Relaxed structures from a DFT study of these cases:
- C on Si's site with added H near the interface of SiO2 on the polar faces of 4H-SiC
- C on Si's site near the interface of SiO2 on the polar faces of 4H-SiC

They can include metastable forms and reference structures, such as a clean host or a free molecule. Learned potentials proposed many of the starting structures, and made any amorphous part.

A periodic cell (C91H9O63Si120, charge +1), relaxed in r2SCAN:
283
Lattice="11.0972 0 0 -0.4268 11.089 0 -0.8096 0.6209 25.9901" pbc="T T T"
C 4.052 4.632 0.489
C 4.918 1.629 0.633
C 3.161 7.617 0.609
C 10.835 0.103 0.743
C 7.95 1.034 0.715
C 1.873 2.378 0.739
C 0.961 5.295 0.714
C 6.151 6.855 0.68
C 8.267 9.016 0.682
C 2.305 10.553 0.74
C 10.002 3.044 0.772
C 7.024 3.887 0.758
C 9.174 6.059 0.801
C 0.168 8.28 0.782
C 5.291 9.81 0.769
Si 3.613 2.899 1.204
Si 2.743 5.847 1.151
Si 7.028 10.312 1.237
Si 1.44 0.655 1.346
Si 6.587 2.173 1.317
Si 5.728 5.125 1.274
Si 7.845 7.313 1.333
Si 4.87 8.073 1.302
Si 1.88 8.807 1.31
Si 4.019 11.037 1.334
Si 0.593 3.574 1.366
Si 8.728 4.311 1.374
Si -0.237 6.577 1.419
Si 9.97 9.491 1.355
Si 9.621 1.358 1.476
C 3.609 2.903 3.138
C 2.74 5.838 3.116
C 1.446 0.663 3.232
C 6.587 2.154 3.21
C 5.719 5.105 3.182
C 7.865 7.312 3.222
C 4.874 8.056 3.192
C 1.884 8.793 3.204
C 9.989 9.514 3.244
C 7.031 10.3 3.165
C 4.021 11.029 3.24
C 9.588 1.382 3.317
C 0.608 3.604 3.251
C 8.725 4.351 3.252
C -0.234 6.564 3.277
Si 6.191 0.432 3.796
Si 3.146 1.2 3.791
Si 5.3 3.384 3.824
Si 2.327 4.124 3.81
Si 7.429 5.588 3.844
Si 4.439 6.33 3.812
Si 1.482 7.06 3.837
Si 6.585 8.562 3.818
Si 3.586 9.263 3.799
Si 0.193 1.893 3.906
Si 8.29 2.63 3.877
Si 10.434 4.838 3.881
Si 9.571 7.797 3.876
Si 0.604 10.019 3.858
Si 8.719 10.745 3.884
C 6.174 0.417 5.707
C 3.146 1.19 5.714
C 5.303 3.377 5.733
C 2.337 4.118 5.731
C 7.434 5.59 5.74
C 4.446 6.342 5.724
C 1.483 7.066 5.738
C 6.581 8.56 5.726
C 3.586 9.264 5.715
C 0.188 1.892 5.785
C 8.282 2.624 5.765
C 10.434 4.842 5.763
C 9.576 7.802 5.762
C 0.61 10.025 5.759
C 8.709 10.75 5.772
Si 3.994 11.011 5.947
Si 1.454 0.66 6.396
Si 9.566 1.391 6.387
Si 6.573 2.147 6.377
Si 3.613 2.899 6.39
Si 0.631 3.624 6.381
Si 8.72 4.357 6.372
Si 5.724 5.11 6.361
Si 2.755 5.841 6.382
Si -0.227 6.571 6.37
Si 7.86 7.319 6.362
Si 4.889 8.057 6.374
Si 1.88 8.787 6.382
Si 9.997 9.525 6.395
Si 7.009 10.26 6.394
H 4.568 11.227 7.523
C 8.728 4.356 8.249
C 5.722 5.109 8.246
C -0.216 6.581 8.246
C 7.858 7.332 8.24
C 1.48 0.673 8.283
C 9.571 1.39 8.26
C 6.569 2.122 8.268
C 3.613 2.88 8.293
C 0.641 3.626 8.26
C 2.755 5.843 8.281
C 4.883 8.068 8.272
C 1.909 8.799 8.271
C 10.009 9.536 8.28
C 7.004 10.279 8.292
C 4.067 11.033 8.488
Si 6.994 3.861 8.849
Si 9.16 6.113 8.836
Si 7.871 0.918 8.934
Si 1.906 2.405 8.937
Si 10.036 3.107 8.861
Si 4.028 4.614 8.93
Si 1.048 5.346 8.92
Si 6.164 6.826 8.901
Si 3.186 7.564 8.929
Si 0.193 8.299 8.907
Si 8.298 9.043 8.913
Si 2.305 10.518 8.923
Si -0.67 11.266 8.915
Si 4.891 1.709 9.037
Si 5.344 9.744 9.008
C 10.05 3.096 10.72
C 6.985 3.849 10.7
C 9.162 6.121 10.684
C 7.876 0.923 10.844
C 1.91 2.412 10.841
C 4.036 4.612 10.837
C 1.05 5.345 10.828
C 6.166 6.829 10.798
C 3.195 7.57 10.833
C 0.197 8.298 10.796
C 8.298 9.047 10.807
C 2.334 10.528 10.807
C -0.665 11.277 10.805
C 4.884 1.671 10.928
C 5.322 9.771 10.881
Si 8.733 4.357 11.123
Si 1.474 0.679 11.427
Si 5.771 5.092 11.412
Si -0.257 6.564 11.413
Si 7.883 7.3 11.409
Si 1.898 8.8 11.436
Si 10.017 9.545 11.413
Si 9.589 1.428 11.473
Si 6.617 2.172 11.494
Si 3.595 2.914 11.541
Si 0.602 3.624 11.473
Si 2.761 5.846 11.474
Si 4.902 8.049 11.503
Si 7.032 10.279 11.479
Si 4.025 11 11.514
C 8.738 4.34 12.846
C 1.48 0.679 13.28
C 5.815 5.08 13.291
C -0.285 6.538 13.313
C 7.901 7.273 13.303
C 1.879 8.8 13.308
C 10.018 9.561 13.281
C 9.587 1.454 13.448
C 6.626 2.179 13.417
C 0.565 3.628 13.423
C 2.781 5.861 13.378
C 4.919 8.051 13.436
C 7.026 10.281 13.359
C 4.019 10.981 13.425
C 3.58 2.927 13.492
Si 7.638 5.44 13.824
Si 8.361 2.883 13.914
Si 10.197 4.797 13.873
Si 1.42 7.077 13.917
Si 9.597 7.818 13.871
Si 0.619 10.048 13.907
Si 6.171 0.428 13.996
Si 3.163 1.149 13.989
Si 0.228 1.877 14.013
Si 5.349 3.415 13.995
Si 4.552 6.296 13.954
Si 6.664 8.526 13.995
Si 8.735 10.78 13.959
Si 2.242 4.2 14.07
Si 3.555 9.215 14.061
C 8.725 4.413 15.173
H 1.257 7.154 15.363
O 9.541 7.952 15.501
O 6.044 0.425 15.607
O 2.957 1.028 15.617
O 5.512 3.625 15.624
O 4.785 6.159 15.58
O 6.993 8.565 15.624
O 0.67 10.217 15.551
O 8.742 10.522 15.589
O 0.433 1.665 15.671
O 1.978 4.486 15.68
O 3.317 8.939 15.672
Si 1.53 0.548 16.247
Si 8.491 9.012 16.162
H 8.708 4.456 16.259
Si 5.177 4.911 16.555
H 10.4 1.766 17.119
Si 2.385 5.13 17.124
O 2.432 6.746 17.116
Si 3.072 8.242 17.136
Si 6.215 0.744 17.17
O 7.443 1.783 17.317
O 3.865 4.561 17.43
O 6.265 5.282 17.683
O 8.756 8.962 17.727
O 4.88 1.452 17.769
O 4.538 8.174 17.798
O 1.219 11.508 17.845
O 6.078 10.402 17.885
O 10.006 1.527 17.97
O 2.083 9.107 18.082
O 1.483 4.571 18.343
Si 8.595 2.154 18.392
O 8.713 3.776 18.521
O 8.943 6.481 18.706
Si 5.572 9.062 18.652
Si 8.384 7.985 18.958
Si 1.468 10.325 18.957
O 6.772 8.061 19.061
Si 4.549 2.212 19.168
O 2.984 2.593 19.293
Si 5.877 5.037 19.282
O 5.48 3.481 19.436
Si 8.697 5.076 19.491
Si 1.871 3.692 19.665
O 0.048 10.017 19.651
O 8.137 1.453 19.779
H 4.826 5.933 19.756
O 4.837 9.547 19.992
O 0.519 2.983 20.212
O 7.227 5.228 20.156
O 2.489 10.665 20.188
O 4.958 1.157 20.315
O 9.038 8.583 20.296
O 9.802 4.869 20.645
Si 4.044 10.757 20.684
Si 10.079 9.698 20.821
O 2.423 4.647 20.885
Si 8.653 1.169 21.278
Si -0.528 3.599 21.299
O 9.241 10.992 21.314
O 9.502 2.48 21.733
O 1.039 6.703 21.746
O -0.235 9.04 22.081
O 7.34 0.926 22.217
Si 1.635 5.251 22.171
O 4.506 10.654 22.237
O 0.395 4.223 22.504
Si 0.182 7.643 22.746
Si 5.612 11.515 23.065
O 9.952 6.802 23.194
O 2.517 5.522 23.505
O 5.213 1.565 23.833
O 1.127 7.913 24.043
O 8.82 4.461 24.09
O 4.092 3.697 24.214
O 9.764 2.032 24.308
O 5.077 5.98 24.298
O 3.929 8.174 24.256
O 6.673 8.238 24.258
O 2.384 10.111 24.323
O 8.699 10.37 24.315
O 6.147 10.649 24.312
O -0.012 11.227 24.321
O 2.606 1.58 24.353
Si 9.581 5.878 24.456
Si 3.669 5.177 24.588
Si 4.06 2.2 24.732
Si 2.433 8.552 24.745
Si 5.317 7.505 24.796
Si 7.308 9.661 24.815
Si 1.489 11.312 24.881
Si 9.62 11.62 24.865
Si 8.791 3.121 25.028
O 7.44 2.135 25.311
O -0.105 5.657 25.276
O 8.54 6.763 25.345
H 0.978 3.016 25.634
H 6.249 4.504 25.653
H -0.668 8.85 25.677
H 4.443 10.446 25.666

A periodic cell (C91H9O63Si120, net moment 1 μB), relaxed in r2SCAN:
283
Lattice="11.0972 0 0 -0.4268 11.089 0 -0.8096 0.6209 25.9901" pbc="T T T"
C 4.061 4.635 0.497
C 4.931 1.633 0.639
C 3.17 7.623 0.619
C 7.96 1.039 0.73
C 1.885 2.381 0.75
C 0.971 5.3 0.721
C 6.158 6.861 0.691
C 8.274 9.025 0.693
C 2.316 10.559 0.748
C 10.849 0.11 0.754
C 10.013 3.05 0.778
C 7.032 3.888 0.771
C 9.183 6.065 0.808
C 0.182 8.287 0.793
C 5.303 9.814 0.774
Si 3.625 2.898 1.224
Si 2.753 5.852 1.163
Si 6.595 2.173 1.341
Si 5.738 5.128 1.287
Si 7.853 7.319 1.345
Si 4.878 8.083 1.322
Si 1.894 8.816 1.333
Si 7.032 10.319 1.263
Si 1.458 0.66 1.369
Si 0.605 3.577 1.376
Si 8.737 4.316 1.384
Si -0.226 6.584 1.428
Si 9.981 9.497 1.366
Si 4.033 11.041 1.352
Si 9.632 1.363 1.488
C 2.75 5.842 3.12
C 1.467 0.667 3.25
C 6.593 2.15 3.229
C 3.62 2.9 3.151
C 5.728 5.11 3.189
C 7.875 7.317 3.228
C 4.88 8.068 3.206
C 1.904 8.803 3.222
C 9.996 9.518 3.247
C 7.033 10.31 3.185
C 4.034 11.035 3.231
C 9.601 1.386 3.324
C 0.618 3.607 3.256
C 8.735 4.354 3.257
C -0.222 6.57 3.282
Si 3.184 1.18 3.842
Si 5.309 3.386 3.836
Si 2.34 4.125 3.815
Si 7.438 5.593 3.85
Si 4.448 6.339 3.818
Si 1.496 7.071 3.846
Si 6.591 8.569 3.831
Si 6.17 0.427 3.855
Si 0.209 1.894 3.916
Si 8.298 2.631 3.885
Si 10.445 4.842 3.887
Si 9.581 7.802 3.882
Si 3.607 9.303 3.85
Si 0.615 10.024 3.865
Si 8.724 10.749 3.892
C 6.17 0.417 5.749
C 3.188 1.192 5.739
C 5.314 3.381 5.74
C 2.342 4.127 5.73
C 7.442 5.594 5.743
C 4.454 6.34 5.725
C 1.492 7.07 5.743
C 6.592 8.563 5.733
C 3.621 9.288 5.74
C 0.199 1.897 5.791
C 8.296 2.631 5.767
C 10.442 4.849 5.767
C 9.583 7.805 5.767
C 0.601 10.022 5.755
C 8.721 10.754 5.775
Si 1.485 0.664 6.404
Si 9.578 1.395 6.386
Si 6.585 2.137 6.376
Si 3.614 2.899 6.384
Si 0.639 3.628 6.38
Si 8.727 4.36 6.372
Si 5.73 5.11 6.36
Si 2.762 5.845 6.38
Si -0.217 6.578 6.371
Si 7.864 7.325 6.363
Si 4.889 8.061 6.369
Si 1.907 8.801 6.388
Si 10.002 9.529 6.397
Si 7.013 10.277 6.394
Si 4.031 11.025 6.39
H 2.333 10.53 7.047
C 5.727 5.113 8.246
C -0.216 6.582 8.249
C 7.862 7.333 8.24
C 1.462 0.688 8.311
C 9.573 1.394 8.26
C 6.582 2.131 8.261
C 3.613 2.887 8.287
C 0.642 3.633 8.261
C 8.73 4.359 8.251
C 2.759 5.841 8.281
C 4.886 8.065 8.268
C 1.901 8.778 8.296
C 10.01 9.537 8.284
C 7.016 10.28 8.288
C 4.055 11.028 8.305
Si 6.993 3.861 8.843
Si 9.161 6.115 8.833
Si 7.872 0.92 8.92
Si 4.886 1.66 8.948
Si 1.908 2.411 8.933
Si 10.038 3.109 8.856
Si 4.034 4.61 8.922
Si 1.052 5.35 8.915
Si 6.164 6.832 8.894
Si 3.191 7.561 8.925
Si 0.191 8.299 8.911
Si 8.296 9.047 8.909
Si 5.315 9.783 8.93
Si 2.33 10.526 8.919
Si -0.673 11.269 8.917
C 10.05 3.098 10.719
C 6.984 3.851 10.696
C 9.161 6.121 10.683
C 7.876 0.925 10.833
C 1.907 2.414 10.84
C 4.037 4.612 10.831
C 1.05 5.346 10.827
C 6.165 6.831 10.793
C 3.193 7.569 10.832
C 0.19 8.298 10.802
C 8.294 9.047 10.805
C 5.309 9.784 10.835
C 2.325 10.526 10.815
C -0.671 11.276 10.81
C 4.879 1.655 10.877
Si 8.731 4.357 11.115
Si 1.47 0.678 11.42
Si 5.77 5.095 11.401
Si -0.26 6.564 11.41
Si 7.881 7.301 11.401
Si 1.895 8.802 11.43
Si 10.011 9.545 11.41
Si 9.585 1.428 11.464
Si 6.605 2.167 11.462
Si 3.6 2.905 11.511
Si 0.602 3.625 11.467
Si 2.763 5.846 11.466
Si 4.901 8.061 11.476
Si 7.02 10.281 11.452
Si 4.02 11 11.489
C 8.737 4.341 12.84
C 1.475 0.68 13.279
C 5.813 5.082 13.283
C -0.287 6.536 13.313
C 7.899 7.273 13.299
C 1.876 8.798 13.306
C 10.014 9.561 13.281
C 7.02 10.282 13.341
C 9.582 1.455 13.444
C 6.618 2.179 13.396
C 0.563 3.629 13.423
C 2.781 5.861 13.373
C 4.918 8.056 13.42
C 4.018 10.982 13.412
C 3.581 2.923 13.475
Si 7.634 5.44 13.815
Si 8.354 2.882 13.898
Si 10.193 4.795 13.868
Si 4.552 6.3 13.938
Si 1.419 7.075 13.912
Si 9.594 7.818 13.866
Si 0.616 10.048 13.901
Si 8.727 10.781 13.946
Si 6.167 0.429 13.977
Si 3.162 1.149 13.975
Si 0.224 1.877 14.007
Si 5.346 3.414 13.977
Si 6.66 8.529 13.98
Si 3.554 9.218 14.046
Si 2.245 4.197 14.057
C 8.717 4.41 15.166
H 1.258 7.149 15.359
O 9.535 7.952 15.498
O 0.67 10.216 15.549
O 6.052 0.433 15.594
O 2.958 1.03 15.608
O 5.509 3.625 15.61
O 4.788 6.164 15.569
O 6.986 8.569 15.614
O 8.732 10.526 15.58
O 0.429 1.664 15.669
O 1.991 4.481 15.675
O 3.325 8.944 15.664
Si 8.484 9.015 16.149
Si 1.532 0.549 16.237
H 8.696 4.451 16.252
Si 5.183 4.914 16.537
H 10.396 1.752 17.102
Si 2.396 5.132 17.113
O 2.44 6.749 17.11
Si 3.077 8.245 17.124
Si 6.217 0.749 17.155
O 7.442 1.788 17.319
O 3.877 4.568 17.426
O 6.273 5.283 17.666
O 8.752 8.967 17.717
O 4.88 1.456 17.756
O 4.541 8.177 17.794
O 1.225 11.509 17.838
O 6.078 10.408 17.877
O 10.009 1.529 17.96
O 2.09 9.107 18.076
O 1.495 4.579 18.338
Si 8.6 2.156 18.388
O 8.72 3.778 18.52
Si 5.576 9.067 18.645
O 8.948 6.486 18.703
Si 8.388 7.991 18.949
Si 1.476 10.328 18.949
O 6.776 8.067 19.056
Si 4.554 2.216 19.155
O 2.991 2.601 19.29
Si 5.882 5.04 19.263
O 5.489 3.484 19.423
Si 8.701 5.08 19.487
Si 1.879 3.701 19.662
H 4.831 5.935 19.737
O 0.058 10.019 19.651
O 8.149 1.456 19.778
O 4.845 9.552 19.988
O 7.228 5.233 20.143
O 0.525 2.994 20.204
O 2.499 10.671 20.18
O 4.967 1.162 20.302
O 9.044 8.589 20.285
O 9.803 4.873 20.644
Si 4.053 10.764 20.679
Si 10.088 9.698 20.82
O 2.431 4.654 20.883
Si 8.662 1.171 21.279
Si -0.52 3.606 21.298
O 9.249 10.993 21.31
O 9.514 2.482 21.729
O 1.049 6.705 21.75
O -0.231 9.036 22.078
O 7.346 0.933 22.212
Si 1.647 5.255 22.177
O 4.516 10.665 22.23
O 0.406 4.225 22.5
Si 0.192 7.644 22.755
Si 5.62 11.524 23.069
O 9.963 6.801 23.199
O 2.529 5.521 23.508
O 5.22 1.574 23.83
O 1.14 7.918 24.046
O 8.832 4.462 24.095
O 4.101 3.702 24.216
O 9.767 2.034 24.312
O 5.082 5.989 24.305
O 3.936 8.18 24.263
O 6.678 8.247 24.27
O 2.388 10.116 24.327
O 8.707 10.377 24.326
O 6.159 10.654 24.307
O -0.002 11.237 24.325
O 2.619 1.583 24.359
Si 9.589 5.88 24.467
Si 3.678 5.179 24.603
Si 4.072 2.207 24.745
Si 5.322 7.512 24.813
Si 2.442 8.56 24.76
Si 7.315 9.67 24.83
Si 1.498 11.318 24.896
Si 9.632 11.627 24.88
Si 8.798 3.123 25.04
O 7.446 2.141 25.32
O -0.094 5.666 25.28
O 8.547 6.765 25.349
H 0.992 3.015 25.645
H 6.255 4.497 25.666
H -0.648 8.859 25.688
H 4.462 10.446 25.671

A periodic cell (C91H9O63Si120, charge -1), relaxed in r2SCAN:
283
Lattice="11.0972 0 0 -0.4268 11.089 0 -0.8096 0.6209 25.9901" pbc="T T T"
C 4.062 4.636 0.495
C 4.933 1.633 0.638
C 3.17 7.623 0.619
C 7.961 1.039 0.734
C 1.885 2.381 0.749
C 0.972 5.299 0.726
C 6.161 6.858 0.687
C 8.272 9.024 0.69
C 2.316 10.558 0.747
C 10.849 0.109 0.753
C 10.014 3.049 0.78
C 7.034 3.886 0.773
C 9.184 6.064 0.811
C 0.182 8.285 0.792
C 5.303 9.814 0.771
Si 3.626 2.9 1.227
Si 2.754 5.853 1.171
Si 6.596 2.172 1.349
Si 5.74 5.127 1.291
Si 7.854 7.318 1.349
Si 4.88 8.081 1.324
Si 1.894 8.816 1.339
Si 7.031 10.319 1.271
Si 1.459 0.66 1.375
Si 0.607 3.575 1.385
Si 8.738 4.314 1.391
Si -0.224 6.583 1.436
Si 9.979 9.495 1.368
Si 4.033 11.04 1.357
Si 9.633 1.362 1.495
C 3.622 2.904 3.143
C 2.75 5.845 3.121
C 1.467 0.667 3.247
C 6.593 2.147 3.232
C 5.73 5.11 3.188
C 7.875 7.315 3.228
C 4.882 8.066 3.198
C 1.904 8.804 3.22
C 9.991 9.517 3.24
C 7.03 10.31 3.187
C 4.033 11.034 3.229
C 9.603 1.385 3.327
C 0.619 3.605 3.259
C 8.737 4.352 3.26
C -0.221 6.57 3.285
Si 3.185 1.186 3.845
Si 5.309 3.385 3.839
Si 2.341 4.126 3.82
Si 4.449 6.34 3.82
Si 6.59 8.568 3.834
Si 6.163 0.424 3.873
Si 0.215 1.888 3.933
Si 8.298 2.627 3.893
Si 10.448 4.841 3.894
Si 7.439 5.591 3.853
Si 1.498 7.077 3.862
Si 9.581 7.803 3.886
Si 3.611 9.299 3.854
Si 0.609 10.023 3.87
Si 8.723 10.748 3.897
C 3.193 1.216 5.719
C 5.317 3.383 5.74
C 2.343 4.135 5.731
C 7.443 5.593 5.744
C 4.458 6.337 5.725
C 6.595 8.56 5.733
C 3.636 9.273 5.722
C 0.578 10.017 5.737
C 6.147 0.409 5.759
C 0.215 1.882 5.802
C 8.296 2.627 5.771
C 10.445 4.848 5.771
C 1.498 7.092 5.752
C 9.582 7.802 5.768
C 8.714 10.753 5.777
Si 1.539 0.614 6.432
Si 9.591 1.392 6.385
Si 6.578 2.124 6.376
Si 3.613 2.9 6.377
Si 0.642 3.616 6.379
Si 8.73 4.357 6.372
Si 5.731 5.108 6.359
Si 2.756 5.856 6.379
Si -0.205 6.584 6.37
Si 7.867 7.325 6.362
Si 4.888 8.062 6.363
Si 1.923 8.867 6.414
Si 10.003 9.53 6.392
Si 7 10.283 6.393
Si 3.96 11.006 6.418
H 2.331 10.541 7.032
C 5.728 5.113 8.247
C 7.862 7.333 8.242
C 1.445 0.706 8.33
C 9.569 1.395 8.262
C 6.583 2.134 8.263
C 3.613 2.885 8.287
C 0.642 3.638 8.262
C 8.731 4.36 8.253
C 2.762 5.838 8.283
C -0.218 6.582 8.251
C 4.886 8.066 8.268
C 1.898 8.757 8.313
C 10.014 9.538 8.285
C 7.021 10.278 8.29
C 4.079 11.034 8.325
Si 6.994 3.86 8.839
Si 9.162 6.115 8.829
Si 2.331 10.527 8.84
Si 7.87 0.92 8.914
Si 4.89 1.655 8.947
Si 1.902 2.409 8.933
Si 10.04 3.108 8.852
Si 4.032 4.606 8.916
Si 1.052 5.352 8.91
Si 6.162 6.834 8.89
Si 3.187 7.561 8.924
Si 0.197 8.297 8.91
Si 8.301 9.049 8.903
Si 5.317 9.788 8.931
Si -0.671 11.276 8.918
C 10.051 3.097 10.719
C 6.985 3.851 10.696
C 9.161 6.121 10.684
C 7.875 0.925 10.833
C 1.908 2.417 10.845
C 4.038 4.613 10.832
C 1.051 5.348 10.828
C 6.167 6.831 10.793
C 3.196 7.568 10.835
C 0.188 8.298 10.805
C 8.295 9.047 10.806
C 5.312 9.782 10.84
C 2.326 10.527 10.79
C -0.674 11.275 10.815
C 4.88 1.658 10.881
Si 8.732 4.356 11.112
Si 1.478 0.671 11.406
Si 5.77 5.095 11.396
Si -0.258 6.566 11.406
Si 7.881 7.302 11.396
Si 1.898 8.812 11.415
Si 10.011 9.545 11.408
Si 7.019 10.28 11.448
Si 9.585 1.426 11.458
Si 6.603 2.166 11.457
Si 3.601 2.905 11.507
Si 0.605 3.625 11.463
Si 2.764 5.847 11.461
Si 4.902 8.061 11.472
Si 4.011 10.998 11.472
C 8.738 4.341 12.839
C 1.475 0.679 13.276
C 5.814 5.082 13.284
C -0.287 6.536 13.314
C 7.899 7.274 13.3
C 1.877 8.799 13.301
C 10.014 9.56 13.284
C 7.021 10.282 13.343
C 9.582 1.456 13.445
C 6.619 2.179 13.397
C 0.563 3.629 13.424
C 2.781 5.86 13.374
C 4.918 8.056 13.422
C 4.018 10.982 13.408
C 3.582 2.924 13.477
Si 7.635 5.441 13.811
Si 8.354 2.881 13.895
Si 10.194 4.796 13.865
Si 4.551 6.301 13.934
Si 1.42 7.077 13.905
Si 9.595 7.817 13.863
Si 0.618 10.047 13.895
Si 8.728 10.781 13.943
Si 6.165 0.429 13.97
Si 3.162 1.148 13.969
Si 0.225 1.875 14.001
Si 5.346 3.413 13.973
Si 6.66 8.529 13.976
Si 3.554 9.22 14.037
Si 2.246 4.196 14.052
C 8.717 4.411 15.164
H 1.261 7.15 15.354
O 9.536 7.949 15.499
O 0.671 10.213 15.548
O 6.053 0.432 15.591
O 2.959 1.03 15.607
O 5.508 3.623 15.612
O 4.784 6.164 15.57
O 6.985 8.569 15.616
O 8.732 10.527 15.581
O 0.427 1.662 15.669
O 1.995 4.479 15.676
O 3.326 8.947 15.663
Si 8.484 9.015 16.143
Si 1.532 0.548 16.229
H 8.697 4.453 16.25
Si 5.183 4.914 16.532
Si 6.215 0.751 17.148
H 10.392 1.74 17.086
Si 2.399 5.133 17.108
O 2.44 6.75 17.114
Si 3.077 8.246 17.116
O 7.439 1.79 17.32
O 3.88 4.571 17.43
O 6.274 5.282 17.665
O 8.752 8.968 17.714
O 4.878 1.459 17.752
O 4.54 8.178 17.793
O 1.224 11.508 17.834
O 6.074 10.412 17.879
O 10.01 1.533 17.952
O 2.092 9.105 18.077
O 1.497 4.582 18.337
Si 8.601 2.155 18.383
O 8.72 3.777 18.523
Si 5.573 9.069 18.642
O 8.946 6.486 18.703
Si 8.387 7.993 18.945
Si 1.476 10.328 18.944
O 6.775 8.069 19.055
Si 4.553 2.216 19.151
O 2.99 2.601 19.289
Si 5.88 5.04 19.259
O 5.487 3.484 19.424
Si 8.699 5.08 19.487
O 0.06 10.018 19.65
Si 1.879 3.704 19.659
H 4.831 5.936 19.735
O 8.155 1.453 19.775
O 4.843 9.551 19.986
O 7.225 5.233 20.142
O 0.523 2.998 20.2
O 2.499 10.673 20.176
O 4.967 1.162 20.295
O 9.044 8.59 20.282
O 9.8 4.874 20.645
Si 4.053 10.765 20.678
Si 10.089 9.695 20.82
O 2.432 4.654 20.882
Si 8.663 1.169 21.277
Si -0.52 3.606 21.297
O 9.251 10.992 21.308
O 9.515 2.481 21.724
O 1.045 6.701 21.748
O -0.231 9.029 22.075
O 7.343 0.933 22.204
Si 1.649 5.254 22.179
O 4.516 10.669 22.227
O 0.408 4.222 22.497
Si 0.192 7.639 22.76
Si 5.619 11.527 23.07
O 9.962 6.797 23.201
O 2.532 5.521 23.506
O 5.22 1.581 23.823
O 1.144 7.915 24.042
O 8.837 4.458 24.094
O 4.096 3.702 24.213
O 9.764 2.033 24.309
O 5.081 5.989 24.297
O 3.936 8.18 24.26
O 6.675 8.25 24.264
O 2.382 10.113 24.322
O 8.706 10.378 24.322
O 6.16 10.655 24.301
O -0.002 11.24 24.322
O 2.624 1.578 24.355
Si 9.589 5.877 24.474
Si 3.679 5.18 24.608
Si 4.072 2.208 24.75
Si 5.323 7.511 24.814
Si 2.443 8.56 24.766
Si 7.315 9.671 24.833
Si 1.498 11.317 24.9
Si 9.632 11.627 24.884
Si 8.8 3.122 25.047
O 7.446 2.14 25.321
O -0.093 5.671 25.282
O 8.54 6.76 25.349
H 0.99 3.016 25.644
H 6.258 4.493 25.669
H -0.648 8.855 25.687
H 4.463 10.447 25.669
